Relaxed surfaces of Sc2W3O12 (P213)

Miller indices refer to the conventional cell with roughly a = 10.8 Å. A slab's termination, or an adsorbate's site, needn't be the most stable one. Unless it was free, the lattice is the bulk crystal's, which may come from another functional.

A (210) slab (144 O, 24 Sc and 36 W atoms), relaxed in r2SCAN with the first 112 atoms held:
204
Lattice="10.9803 0 0 0 24.5527 0 0 0 31.3818" pbc="T T F"
W 2.497 7.22 11.745
O 0.807 6.695 11.84
W 2.993 13.381 11.791
O 5.514 20.666 11.822
O 0.137 21.417 11.878
O 8.046 10.509 12.018
Sc 6.439 11.852 12.053
O 4.683 12.99 12.155
W 10.444 2.367 12.389
O 4.544 16.354 12.361
W 1.398 22.559 12.376
O 6.436 3.728 12.535
O 10.664 4.125 12.469
O 8.727 1.986 12.638
W 9.582 9.839 12.598
O 0.317 16.063 12.639
O 2.934 21.693 12.564
O 5.91 0.859 12.805
Sc 10.032 6.093 12.811
O 9.432 8.098 12.896
O 7.625 13.136 13.208
O 8.785 20.079 13.17
O 3.295 6.929 13.301
O 2.135 13.872 13.263
O 3.942 18.91 13.575
O 0.42 1.596 13.667
Sc 4.541 20.915 13.66
O 3.237 0.469 13.833
O 5.807 10.945 13.833
O 8.425 5.315 13.907
W 4.092 17.169 13.873
O 0.946 23.28 13.936
O 5.174 22.883 14.002
W 4.954 0.088 14.083
W 6.888 4.449 14.095
O 10.035 10.654 14.111
O 10.174 14.018 14.317
Sc 0.949 15.156 14.418
O 2.556 16.499 14.453
O 5.627 5.591 14.593
O 0.024 6.342 14.65
O 6.297 20.313 14.631
W 8.483 13.627 14.68
W 7.987 19.788 14.726
Sc 1.488 0.459 15.025
O 5.07 8.47 15.138
O 5.354 16.883 15.085
O 8.04 18.05 15.089
Sc 4.002 6.7 15.232
O 7.038 3.166 15.309
W 6.026 9.955 15.287
O 7.743 9.527 15.443
O 7.685 15.046 15.381
O 3.355 21.068 15.38
O 2.941 4.893 15.529
O 5.466 0.71 15.662
O 10.957 16.477 15.72
O 2.253 7.66 15.939
O 8.431 12.293 15.853
O 2.195 2.14 16.001
O 8.846 20.671 16.002
W 0.536 7.232 16.094
Sc 9.492 10.487 16.15
O 1.548 14.021 16.073
O 10.56 8.717 16.244
O 10.844 0.304 16.297
O 2.55 23.69 16.293
Sc 6.978 16.728 16.356
W 2.993 3.56 16.702
O 5.514 10.845 16.732
W 2.497 21.952 16.656
O 0.137 11.596 16.789
O 0.807 21.426 16.751
O 8.046 0.688 16.929
Sc 6.439 2.031 16.964
O 4.683 3.169 17.065
O 4.544 6.533 17.271
W 1.398 12.738 17.287
W 10.444 17.099 17.299
O 6.436 18.46 17.446
O 10.664 18.857 17.38
W 9.582 0.018 17.509
O 0.317 6.242 17.549
O 2.934 11.872 17.475
O 8.727 16.718 17.548
O 5.91 15.591 17.715
Sc 10.032 20.825 17.722
O 9.432 22.83 17.807
O 7.625 3.315 18.118
O 8.785 10.258 18.08
O 2.135 4.051 18.174
O 3.295 21.66 18.212
O 3.942 9.089 18.486
Sc 4.541 11.094 18.57
O 0.42 16.327 18.577
O 5.807 1.124 18.743
O 3.237 15.201 18.744
W 4.092 7.348 18.784
O 0.946 13.459 18.846
O 8.425 20.047 18.818
O 5.174 13.062 18.913
O 10.035 0.833 19.021
W 4.954 14.82 18.993
W 6.888 19.181 19.005
O 10.174 4.197 19.227
Sc 0.949 5.335 19.329
O 2.556 6.678 19.364
O 6.297 10.492 19.542
O 5.627 20.322 19.504
W 8.483 3.806 19.591
W 7.987 9.967 19.636
O 0.024 21.073 19.56
O 4.947 1.796 7.337
O 5.564 10.617 7.828
O 7.898 23.339 8.017
O 9.043 5.146 8.319
O 4.046 4.25 8.445
O 8.073 14.684 8.475
W 4.232 2.454 8.729
O 4.849 8.02 8.815
O 2.913 10.238 8.865
O 2.636 1.603 9.004
O 5.671 20.892 9.002
O 10.431 24.249 8.974
Sc 4.703 6.051 9.05
W 4.698 9.836 9.065
W 8.764 23.621 9.451
O 6.483 5.598 9.59
O 5.463 15.41 9.578
Sc 1.067 0.541 9.683
W 8.189 4.973 9.789
O 10.922 16.016 9.814
W 7.128 14.664 9.908
O 5.349 2.189 10.102
O 5.007 18.325 10.094
O 8.154 3.243 10.229
Sc 1.561 10.361 10.291
W 5.98 19.833 10.307
O 8.97 22.072 10.328
Sc 4.105 16.554 10.383
O 7.756 19.497 10.412
O 7.869 0.284 10.451
O 3.334 6.251 10.512
O 6.967 12.921 10.505
O 5.309 10.409 10.636
O 2.948 14.683 10.631
O 0.079 1.828 10.797
O 2.216 17.342 10.791
O 9.022 5.933 11.045
O 2.095 11.972 11.107
O 7.926 15.608 11.122
W 0.473 16.996 11.101
O 10.55 18.591 11.095
O 1.597 23.83 11.107
Sc 9.426 20.211 11.241
O 2.544 8.949 11.323
O 10.798 10.058 11.287
Sc 6.993 1.907 11.365
Sc 1.503 15.28 20.017
O 5.308 7.129 20.095
O 8.035 8.238 20.059
Sc 3.936 21.528 20.141
W 5.964 0.191 20.281
O 2.436 1.579 20.26
O 7.585 5.214 20.275
O 3.532 11.253 20.336
O 7.087 17.909 20.275
O 5.06 23.149 20.287
O 5.569 15.359 20.585
O 7.706 24.398 20.59
O 10.799 6.778 20.746
O 8.438 2.504 20.751
O 1.477 4.266 20.877
O 8.824 10.936 20.87
O 2.378 16.903 20.931
Sc 9.595 0.633 20.998
O 2.265 22.242 20.97
Sc 7.051 6.826 21.091
O 3.48 19.667 21.053
W 0.49 21.907 21.075
O 2.664 13.944 21.152
O 10.839 14.998 21.28
O 10.498 23.414 21.288
W 1.638 2.523 21.474
O 5.431 1.171 21.568
W 2.698 12.214 21.593
Sc 6.557 16.646 21.699
O 10.953 1.776 21.803
O 0.993 11.589 21.792
W 3.274 18.118 21.931
W 10.188 7.35 22.317
Sc 10.193 11.136 22.332
O 8.126 15.584 22.378
O 4.941 17.491 22.408
O 0.181 20.848 22.38
O 8.403 6.949 22.517
O 10.339 9.167 22.567
W 9.722 14.733 22.653
O 2.583 2.503 22.907
O 9.536 12.937 22.937
O 3.553 12.041 23.063
O 2.408 18.401 23.365
O 0.074 6.57 23.554
O 10.437 15.391 24.045

A (201) slab (144 O, 24 Sc and 36 W atoms), relaxed in r2SCAN with the first 116 atoms held:
204
Lattice="10.9803 0 0 0 24.5527 0 0 0 32.0528" pbc="T T F"
Sc 6.978 19.184 11.678
Sc 4.002 0.666 11.885
O 2.253 1.857 11.874
Sc 4.541 6.183 11.919
O 8.046 11.605 11.939
O 7.685 17.253 11.907
O 8.785 5.221 12.029
O 5.627 23.947 12.039
W 8.483 15.697 12.198
W 10.444 20.046 12.21
W 0.536 1.608 12.255
W 6.888 22.735 12.326
O 2.55 9.983 12.361
O 8.727 19.89 12.638
W 9.582 11.417 12.805
O 3.942 4.529 13.054
O 6.297 6.285 13.057
O 5.807 13.043 13.129
O 1.548 16.847 13.076
O 3.355 7.338 13.203
O 2.941 23.951 13.206
W 7.987 5.921 13.448
O 5.91 19.089 13.447
O 10.035 12.977 13.526
O 4.544 1.755 13.616
W 2.497 8.81 13.694
O 0.42 20.195 13.695
O 8.846 7.394 13.939
O 8.431 15.333 13.936
O 0.317 1.689 14.014
O 0.807 8.447 14.085
O 9.432 10.203 14.088
O 7.038 22.437 14.067
W 4.092 3.314 14.337
O 3.237 19.394 14.504
O 8.04 4.749 14.782
W 1.398 16.55 14.817
W 6.026 13.123 14.887
W 4.954 19.239 14.932
W 2.993 23.588 14.945
O 3.295 9.511 15.114
O 0.137 15.337 15.103
O 2.556 3.127 15.203
Sc 10.032 8.548 15.223
O 2.195 22.032 15.236
O 7.743 12.874 15.268
Sc 9.492 14.066 15.257
O 5.354 3.813 15.479
O 5.514 14.702 15.508
O 2.934 15.969 15.486
Sc 1.488 20.101 15.464
O 4.683 23.493 15.47
O 0.946 18.062 15.631
O 5.07 11.845 15.658
O 2.135 0.311 15.828
O 5.466 20.683 15.823
O 5.174 17.784 15.923
Sc 0.949 2.031 15.981
O 10.664 6.769 16.13
Sc 6.439 22.522 16.072
O 10.957 3.869 16.23
O 7.625 24.242 16.225
O 6.436 6.491 16.421
O 10.56 12.707 16.395
O 0.024 9.85 16.544
O 10.174 1.06 16.583
Sc 6.978 4.452 16.588
O 8.425 8.583 16.567
O 10.844 20.74 16.574
O 7.685 2.521 16.817
Sc 4.002 10.487 16.795
O 2.253 11.679 16.785
Sc 4.541 16.004 16.83
O 8.046 21.426 16.85
O 5.627 9.215 16.95
O 8.785 15.042 16.939
W 8.483 0.965 17.108
W 10.444 5.314 17.12
W 6.888 8.003 17.236
W 0.536 11.429 17.166
O 2.55 19.804 17.271
O 8.727 5.159 17.548
W 9.582 21.238 17.715
O 1.548 2.116 17.986
O 3.942 14.35 17.965
O 6.297 16.106 17.968
O 5.807 22.864 18.039
O 2.941 9.219 18.117
O 3.355 17.159 18.114
O 5.91 4.357 18.358
W 7.987 15.742 18.359
O 10.035 22.798 18.437
O 4.544 11.576 18.527
O 0.42 5.464 18.606
W 2.497 18.631 18.605
O 8.431 0.602 18.846
O 8.846 17.215 18.849
O 0.317 11.51 18.924
O 7.038 7.705 18.977
O 0.807 18.268 18.996
O 9.432 20.024 18.998
W 4.092 13.135 19.248
O 3.237 4.662 19.415
W 1.398 1.818 19.727
O 8.04 14.57 19.692
W 4.954 4.507 19.843
W 6.026 22.944 19.797
W 2.993 8.856 19.855
O 0.137 0.606 20.013
O 3.295 19.332 20.024
O 2.195 7.3 20.146
O 2.556 12.948 20.114
Sc 10.032 18.369 20.134
O 7.743 22.695 20.178
Sc 9.492 23.887 20.168
Sc 1.488 5.369 20.375
O 3.045 23.127 7.644
O 4.098 18.078 8.021
O 3.025 13.916 8.114
O 1.842 6.86 8.184
O 5.425 3.239 8.328
O 5.808 9.006 8.45
O 0.494 23.523 9.128
W 2.35 23.142 9.21
O 3.285 9.749 9.585
O 4.317 15.866 9.729
W 4.167 17.62 9.661
W 1.342 6.787 9.809
W 3.066 13.869 9.81
W 6.021 3.348 9.919
O 7.877 3.406 9.855
O 10.88 5.618 9.904
W 5.018 9.367 9.919
O 2.529 21.577 9.915
O 2.159 12.337 10.205
O 0.908 8.463 10.333
O 3.215 24.348 10.281
O 4.723 13.409 10.44
O 2.538 17.91 10.424
Sc 9.536 4.299 10.456
O 1.89 15.093 10.546
O 5.596 18.495 10.475
Sc 10.194 23.265 10.509
O 5.475 4.894 10.628
Sc 1.662 10.41 10.588
O 5.808 10.816 10.657
O 2.717 6.189 10.779
O 5.326 2.001 10.881
O 5.122 7.936 11.01
Sc 1.066 16.758 11.131
O 10.612 21.464 11.135
Sc 6.354 12.672 11.222
O 7.638 14.407 11.307
O 10.868 18.599 11.313
O 10.531 2.818 11.387
O 6.498 21.212 11.502
O 8.382 23.345 11.541
O 10.151 15.853 11.613
O 10.846 10.942 11.65
O 0.04 24.524 11.783
O 5.53 0.028 20.27
O 4.66 8.7 20.44
O 5.356 13.61 20.402
O 2.892 1.208 20.512
O 1.008 3.341 20.551
O 5.378 5.954 20.739
O 2.148 10.146 20.746
O 5.04 21.735 20.666
Sc 0.864 11.881 20.83
O 5.121 3.088 20.918
Sc 6.556 7.794 20.921
O 10.612 16.617 21.042
O 10.816 22.552 21.172
O 8.207 18.363 21.273
O 0.318 13.737 21.396
O 10.965 19.659 21.424
Sc 4.704 1.288 21.543
O 7.38 9.46 21.506
Sc 7.152 14.143 21.464
O 0.106 6.058 21.578
O 8.028 6.643 21.628
O 10.213 11.144 21.613
Sc 4.046 20.254 21.597
O 6.398 16.09 21.72
O 8.705 0.205 21.772
O 7.649 12.216 21.848
O 8.019 2.976 22.137
W 10.508 15.185 22.134
O 5.39 18.935 22.149
W 0.531 21.205 22.134
W 8.556 10.684 22.242
W 6.833 17.766 22.244
O 2.387 21.147 22.198
O 9.807 8.687 22.324
W 9.657 6.932 22.391
O 8.776 14.804 22.468
W 7.84 1.411 22.843
O 5.984 1.03 22.925
O 0.317 15.547 23.603
O 10.916 21.314 23.725
O 8.515 10.637 23.939
O 7.332 17.693 23.869
O 9.588 6.475 24.032
O 8.535 1.426 24.408

A (201) slab (144 O, 24 Sc and 36 W atoms), relaxed in r2SCAN with the first 128 atoms held:
204
Lattice="10.9803 0 0 0 24.5527 0 0 0 32.7165" pbc="T T F"
O 10.56 2.886 11.816
O 6.436 21.222 11.843
O 0.024 0.029 11.966
O 10.844 10.919 11.995
O 10.174 15.791 12.004
Sc 6.978 19.184 12.01
O 8.425 23.315 11.988
Sc 4.002 0.666 12.217
O 2.253 1.857 12.206
O 7.685 17.253 12.238
Sc 4.541 6.183 12.251
O 8.046 11.605 12.271
O 8.785 5.221 12.361
O 5.627 23.947 12.371
W 8.483 15.697 12.529
W 10.444 20.046 12.542
W 0.536 1.608 12.587
O 2.55 9.983 12.692
W 6.888 22.735 12.657
O 8.727 19.89 12.97
W 9.582 11.417 13.137
O 3.942 4.529 13.386
O 6.297 6.285 13.389
O 1.548 16.847 13.408
O 3.355 7.338 13.535
O 5.807 13.043 13.461
O 2.941 23.951 13.538
W 7.987 5.921 13.78
O 5.91 19.089 13.779
O 4.544 1.755 13.948
O 10.035 12.977 13.858
W 2.497 8.81 14.026
O 0.42 20.195 14.027
O 0.317 1.689 14.345
O 8.846 7.394 14.271
O 8.431 15.333 14.268
O 0.807 8.447 14.417
O 9.432 10.203 14.42
O 7.038 22.437 14.398
W 4.092 3.314 14.669
O 3.237 19.394 14.836
O 8.04 4.749 15.114
W 1.398 16.55 15.149
W 6.026 13.123 15.219
W 4.954 19.239 15.264
W 2.993 23.588 15.276
O 3.295 9.511 15.445
O 0.137 15.337 15.435
O 2.556 3.127 15.535
Sc 10.032 8.548 15.555
O 7.743 12.874 15.6
Sc 9.492 14.066 15.589
O 2.195 22.032 15.568
O 5.354 3.813 15.811
O 5.514 14.702 15.84
O 2.934 15.969 15.818
Sc 1.488 20.101 15.796
O 4.683 23.493 15.802
O 5.07 11.845 15.99
O 0.946 18.062 15.963
O 2.135 0.311 16.16
O 5.466 20.683 16.155
Sc 0.949 2.031 16.313
O 5.174 17.784 16.255
Sc 6.439 22.522 16.403
O 10.664 6.769 16.462
O 10.957 3.869 16.562
O 7.625 24.242 16.557
O 10.56 12.707 16.726
O 6.436 6.491 16.753
O 10.174 1.06 16.915
Sc 6.978 4.452 16.92
O 8.425 8.583 16.898
O 0.024 9.85 16.876
O 10.844 20.74 16.906
O 7.685 2.521 17.149
Sc 4.002 10.487 17.127
O 2.253 11.679 17.117
Sc 4.541 16.004 17.162
O 8.046 21.426 17.182
O 5.627 9.215 17.282
O 8.785 15.042 17.271
W 8.483 0.965 17.44
W 10.444 5.314 17.452
W 0.536 11.429 17.498
W 6.888 8.003 17.568
O 2.55 19.804 17.603
O 8.727 5.159 17.88
W 9.582 21.238 18.047
O 1.548 2.116 18.318
O 3.942 14.35 18.297
O 6.297 16.106 18.3
O 2.941 9.219 18.449
O 3.355 17.159 18.446
O 5.807 22.864 18.371
O 5.91 4.357 18.69
W 7.987 15.742 18.691
O 10.035 22.798 18.768
O 0.42 5.464 18.937
O 4.544 11.576 18.859
W 2.497 18.631 18.937
O 8.431 0.602 19.178
O 8.846 17.215 19.181
O 7.038 7.705 19.309
O 0.317 11.51 19.256
O 0.807 18.268 19.328
O 9.432 20.024 19.33
W 4.092 13.135 19.58
O 3.237 4.662 19.747
O 8.04 14.57 20.024
W 1.398 1.818 20.059
W 6.026 22.944 20.129
W 4.954 4.507 20.175
W 2.993 8.856 20.187
O 0.137 0.606 20.345
O 2.556 12.948 20.446
O 3.295 19.332 20.356
O 2.195 7.3 20.478
Sc 10.032 18.369 20.465
O 7.743 22.695 20.51
Sc 9.492 23.887 20.5
O 2.934 1.238 20.729
Sc 1.488 5.369 20.707
O 4.683 8.761 20.712
O 5.354 13.634 20.721
O 5.514 24.524 20.751
O 0.946 3.33 20.874
O 5.07 21.666 20.901
O 8.404 20.168 7.467
O 2.963 13.893 8.449
O 4.228 18.019 8.415
O 1.832 6.813 8.532
O 5.501 3.317 8.607
O 5.82 9.052 8.778
O 6.428 21.612 8.833
W 8.011 20.942 8.944
O 9.209 22.392 9.265
O 3.289 9.718 9.933
W 4.124 17.523 10.044
W 3.071 13.869 10.142
O 4.245 15.746 10.13
W 5.986 3.257 10.234
O 10.865 5.567 10.249
W 1.34 6.743 10.159
O 7.83 3.286 10.282
W 5.023 9.349 10.257
O 8.092 19.749 10.334
O 2.169 12.315 10.563
O 0.925 8.411 10.684
O 4.732 13.317 10.716
O 2.441 17.862 10.654
Sc 9.514 4.286 10.809
Sc 10.002 23.09 10.81
Sc 1.666 10.43 10.923
O 1.847 15.032 10.905
O 5.116 1.837 11.02
O 5.455 4.751 11.018
O 5.387 18.387 11.031
O 2.722 6.127 11.117
O 5.803 10.761 11.055
O 5.141 7.859 11.289
Sc 1.024 16.711 11.462
Sc 6.355 12.67 11.554
O 7.629 14.401 11.646
O 10.833 21.51 11.557
O 10.915 18.586 11.705
O 5.425 5.967 21.012
O 2.139 10.152 21.071
O 5.343 3.043 21.159
Sc 0.865 11.883 21.163
Sc 6.515 7.842 21.255
O 10.631 16.694 21.428
O 8.212 18.425 21.599
O 10.877 6.166 21.685
O 0.313 13.792 21.662
O 10.946 19.802 21.698
O 10.606 22.715 21.696
O 7.337 9.521 21.811
Sc 7.156 14.122 21.793
Sc 4.512 1.463 21.907
Sc 4.024 20.267 21.907
O 10.222 11.236 22
O 6.415 16.142 22.033
O 7.931 6.691 22.063
O 7.659 12.238 22.153
O 2.602 4.804 22.382
O 2.34 21.267 22.435
W 10.513 15.204 22.459
O 5.375 18.986 22.468
W 0.496 21.296 22.483
O 9.735 8.807 22.587
W 8.561 10.683 22.575
W 6.831 17.81 22.557
W 9.614 7.03 22.672
O 8.779 14.835 22.784
O 3.719 2.16 23.451
W 2.521 3.61 23.773
O 0.937 2.941 23.883
O 0.329 15.501 23.939
O 0.011 21.236 24.109
O 7.322 17.74 24.185
O 9.718 6.534 24.302
O 8.453 10.66 24.268
O 2.914 4.385 25.249

A (201) slab (240 O, 40 Sc and 60 W atoms), relaxed in r2SCAN with the first 128 atoms held:
340
Lattice="10.9803 0 0 0 24.5527 0 0 0 42.5376" pbc="T T F"
O 10.56 12.707 16.726
O 6.436 6.491 16.753
O 10.174 1.06 16.915
Sc 6.978 4.452 16.92
O 8.425 8.583 16.898
O 0.024 9.85 16.876
O 10.844 20.74 16.906
O 7.685 2.521 17.149
Sc 4.002 10.487 17.127
O 2.253 11.679 17.117
Sc 4.541 16.004 17.162
O 8.046 21.426 17.182
O 5.627 9.215 17.282
O 8.785 15.042 17.271
W 8.483 0.965 17.44
W 10.444 5.314 17.452
W 0.536 11.429 17.498
W 6.888 8.003 17.568
O 2.55 19.804 17.603
O 8.727 5.159 17.88
W 9.582 21.238 18.047
O 1.548 2.116 18.318
O 3.942 14.35 18.297
O 6.297 16.106 18.3
O 2.941 9.219 18.449
O 3.355 17.159 18.446
O 5.807 22.864 18.371
O 5.91 4.357 18.69
W 7.987 15.742 18.691
O 10.035 22.798 18.768
O 0.42 5.464 18.937
O 4.544 11.576 18.859
W 2.497 18.631 18.937
O 8.431 0.602 19.178
O 8.846 17.215 19.181
O 7.038 7.705 19.309
O 0.317 11.51 19.256
O 0.807 18.268 19.328
O 9.432 20.024 19.33
W 4.092 13.135 19.58
O 3.237 4.662 19.747
O 8.04 14.57 20.024
W 1.398 1.818 20.059
W 6.026 22.944 20.129
W 4.954 4.507 20.175
W 2.993 8.856 20.187
O 0.137 0.606 20.345
O 2.556 12.948 20.446
O 3.295 19.332 20.356
O 2.195 7.3 20.478
Sc 10.032 18.369 20.465
O 7.743 22.695 20.51
Sc 9.492 23.887 20.5
O 2.934 1.238 20.729
Sc 1.488 5.369 20.707
O 4.683 8.761 20.712
O 5.354 13.634 20.721
O 5.514 24.524 20.751
O 0.946 3.33 20.874
O 5.07 21.666 20.901
O 5.466 5.952 21.065
O 2.135 10.132 21.07
O 5.174 3.052 21.165
Sc 0.949 11.852 21.224
Sc 6.439 7.79 21.314
O 10.664 16.59 21.372
O 7.625 9.51 21.467
O 10.957 13.69 21.472
O 10.56 22.528 21.637
O 6.436 16.312 21.664
O 10.844 6.008 21.816
O 10.174 10.881 21.825
Sc 6.978 14.273 21.831
O 8.425 18.404 21.809
O 0.024 19.671 21.787
Sc 4.002 20.308 22.038
O 2.253 21.5 22.027
Sc 4.541 1.273 22.072
O 8.046 6.694 22.092
O 7.685 12.342 22.059
O 8.785 0.31 22.182
O 5.627 19.036 22.192
W 8.483 10.786 22.351
W 10.444 15.135 22.363
W 0.536 21.25 22.408
O 2.55 5.072 22.514
W 6.888 17.824 22.478
O 8.727 14.98 22.791
W 9.582 6.507 22.958
O 6.297 1.374 23.21
O 1.548 11.937 23.229
O 3.942 24.171 23.207
O 5.807 8.132 23.282
O 3.355 2.427 23.356
O 2.941 19.04 23.359
W 7.987 1.011 23.601
O 5.91 14.178 23.6
O 10.035 8.066 23.679
W 2.497 3.9 23.847
O 0.42 15.285 23.848
O 4.544 21.397 23.769
O 8.846 2.483 24.092
O 8.431 10.423 24.089
O 0.807 3.536 24.238
O 9.432 5.293 24.241
O 7.038 17.526 24.22
O 0.317 21.331 24.166
W 4.092 22.957 24.49
O 3.237 14.484 24.657
O 8.04 24.391 24.935
W 6.026 8.213 25.04
W 1.398 11.639 24.97
W 4.954 14.328 25.085
W 2.993 18.677 25.098
O 3.295 4.6 25.267
O 0.137 10.427 25.256
Sc 10.032 3.638 25.376
O 7.743 7.964 25.421
Sc 9.492 9.156 25.41
O 2.195 17.121 25.389
O 2.556 22.769 25.356
O 2.934 11.059 25.639
Sc 1.488 15.19 25.617
O 4.683 18.582 25.623
O 5.354 23.455 25.632
O 5.514 9.792 25.661
O 5.07 6.935 25.811
O 0.946 13.151 25.784
O 7.001 21.486 7.797
O 4.036 18 8.282
O 1.844 6.817 8.432
O 2.913 13.838 8.388
O 5.524 3.25 8.597
O 5.904 8.987 8.768
W 7.612 21.6 9.385
O 9.266 22.435 9.418
O 3.373 9.713 9.891
O 4.225 15.689 9.939
W 3.998 17.45 9.898
W 1.283 6.835 10.037
W 3.1 13.804 10.077
W 6.053 3.395 10.207
O 7.889 3.527 10.224
O 10.806 5.703 10.15
W 5.094 9.324 10.231
O 7.672 19.998 10.211
O 6.547 22.623 10.385
O 0.863 8.523 10.477
O 2.217 12.255 10.512
O 4.771 13.26 10.63
O 2.339 17.728 10.581
Sc 9.57 4.373 10.868
O 5.356 4.876 10.901
Sc 1.737 10.394 10.898
O 5.269 18.312 10.88
O 1.927 14.928 10.955
O 2.611 6.261 11.104
O 5.911 10.705 11.054
Sc 10.088 22.946 11.101
O 5.4 1.991 11.153
O 5.138 7.859 11.291
O 7.52 14.341 11.472
Sc 1.018 16.558 11.523
Sc 6.337 12.61 11.576
O 0.106 0.081 11.725
O 10.742 2.936 11.663
O 10.122 15.614 11.673
O 10.804 18.333 11.726
O 10.897 21.262 11.688
O 10.941 10.955 11.908
Sc 6.807 19.058 11.869
O 2.414 1.809 11.971
O 7.74 17.182 12.043
Sc 4.396 6.218 12.149
O 8.485 22.967 12.191
O 8.175 11.725 12.285
W 8.467 15.59 12.31
Sc 4.265 0.873 12.395
W 0.707 1.615 12.414
O 8.813 5.303 12.416
O 6.067 20.99 12.374
O 5.528 23.925 12.447
W 10.39 19.79 12.612
W 6.732 22.606 12.607
O 2.586 9.894 12.696
O 8.654 19.794 12.891
W 9.714 11.433 13.094
O 3.822 4.532 13.398
O 6.223 6.211 13.374
O 5.723 13 13.479
O 1.547 16.724 13.482
O 2.939 24.111 13.503
O 3.409 7.303 13.671
W 7.901 5.95 13.822
O 5.893 18.727 13.768
O 10.206 12.937 13.912
O 4.632 1.856 14.085
W 2.507 8.764 14.068
O 8.518 15.232 14.061
O 0.501 1.689 14.162
O 0.267 19.83 14.162
O 9.531 10.166 14.337
O 8.691 7.437 14.352
O 0.812 8.367 14.417
O 6.933 22.604 14.376
W 4.051 3.422 14.739
O 3.241 19.402 14.79
O 7.996 4.729 15.107
W 6.025 13.122 15.227
W 1.421 16.474 15.238
W 4.962 19.167 15.195
W 2.924 23.579 15.207
O 2.079 22.023 15.359
Sc 10.027 8.572 15.547
O 3.26 9.525 15.478
Sc 9.486 14.052 15.545
O 2.524 3.15 15.592
O 7.75 12.863 15.555
O 0.111 15.335 15.557
O 5.556 14.714 15.839
Sc 1.5 20.056 15.796
O 4.579 23.419 15.807
O 5.272 4.013 15.866
O 2.942 15.814 15.851
O 5.086 11.863 16.04
O 5.579 20.644 15.975
O 2.06 0.267 16.144
O 1.077 17.994 16.081
Sc 0.938 2.016 16.327
O 5.093 17.8 16.318
O 10.649 6.759 16.45
Sc 6.422 22.499 16.369
O 10.94 3.856 16.558
O 7.617 24.246 16.57
O 5.45 15.786 25.979
O 2.127 19.949 25.968
O 5.158 12.883 26.088
O 10.583 1.842 26.22
Sc 6.428 17.626 26.21
Sc 0.931 21.696 26.168
O 7.55 19.375 26.394
O 6.567 1.648 26.456
O 10.577 7.779 26.498
O 0.089 23.551 26.563
O 8.433 3.828 26.687
O 0.066 4.928 26.699
O 10.762 15.629 26.672
O 10.069 20.776 26.731
Sc 6.99 24.139 26.741
O 8.014 16.492 26.946
O 5.602 4.307 26.98
Sc 3.996 5.591 26.992
O 2.259 6.779 26.982
Sc 4.537 11.07 26.99
O 8.75 10.117 27.059
O 7.569 22.172 27.178
W 10.453 0.475 27.342
W 6.911 3.168 27.3
W 0.535 6.52 27.311
W 8.414 20.616 27.331
O 2.506 14.914 27.43
O 8.731 0.24 27.748
W 9.542 16.22 27.798
O 6.302 11.275 28.121
O 4.04 9.476 28.2
O 3.201 12.205 28.185
O 1.443 21.591 28.161
O 5.991 17.953 28.376
O 5.757 24.365 28.376
O 3.028 4.41 28.477
W 7.997 10.878 28.469
O 10.122 17.787 28.452
O 4.715 6.705 28.626
W 2.411 13.693 28.715
O 0.403 0.915 28.77
O 8.899 12.339 28.866
O 8.429 20.084 29.035
O 7.037 2.918 29.056
O 0.233 6.642 29.059
O 9.312 15.11 29.14
O 0.732 13.431 29.163
W 4.224 8.209 29.443
O 3.164 24.401 29.647
O 8.076 9.748 29.842
W 1.242 21.589 29.931
W 4.9 24.405 29.926
O 3.323 14.339 30.121
W 6.197 18.027 30.124
Sc 9.755 18.769 30.143
O 0.038 20.27 30.091
W 2.977 4.052 30.227
O 0.577 23.205 30.164
O 2.684 7.918 30.252
O 2.995 21.228 30.347
Sc 9.887 13.424 30.388
O 2.25 2.461 30.494
O 5.451 8.688 30.629
O 7.904 17.833 30.567
Sc 1.316 0.584 30.668
O 5.314 1.309 30.812
O 5.596 19.561 30.813
O 5.407 22.933 30.849
O 4.632 4.028 30.864
O 5.252 16.706 30.874
Sc 6.508 3.085 31.015
Sc 0.847 7.032 30.962
O 2.03 5.301 31.066
O 10.628 11.783 31.246
O 8.101 13.382 31.433
O 10.89 17.651 31.385
Sc 4.598 21.249 31.437
O 0.421 8.937 31.484
O 7.417 4.714 31.583
Sc 7.227 9.249 31.639
O 10.846 14.766 31.636
O 10.76 1.33 31.658
Sc 4.08 15.269 31.67
O 10.262 6.383 31.907
O 7.829 1.914 31.956
O 7.707 7.387 32.026
O 6.353 11.119 32.061
O 1.056 21.572 32.153
W 10.584 10.318 32.306
O 2.399 16.115 32.314
W 0.563 16.247 32.331
O 2.181 24.197 32.327
O 5.315 13.94 32.388
W 8.59 5.839 32.461
W 6.773 12.807 32.501
W 9.488 2.192 32.64
O 9.715 3.953 32.598
O 8.863 9.929 32.646
O 3.776 21.76 33.119
W 2.121 22.595 33.153
O 0.414 10.655 33.77
O 0.034 16.392 33.94
O 8.403 5.804 34.15
O 7.334 12.826 34.106
O 9.526 1.642 34.256
O 1.511 22.709 34.741
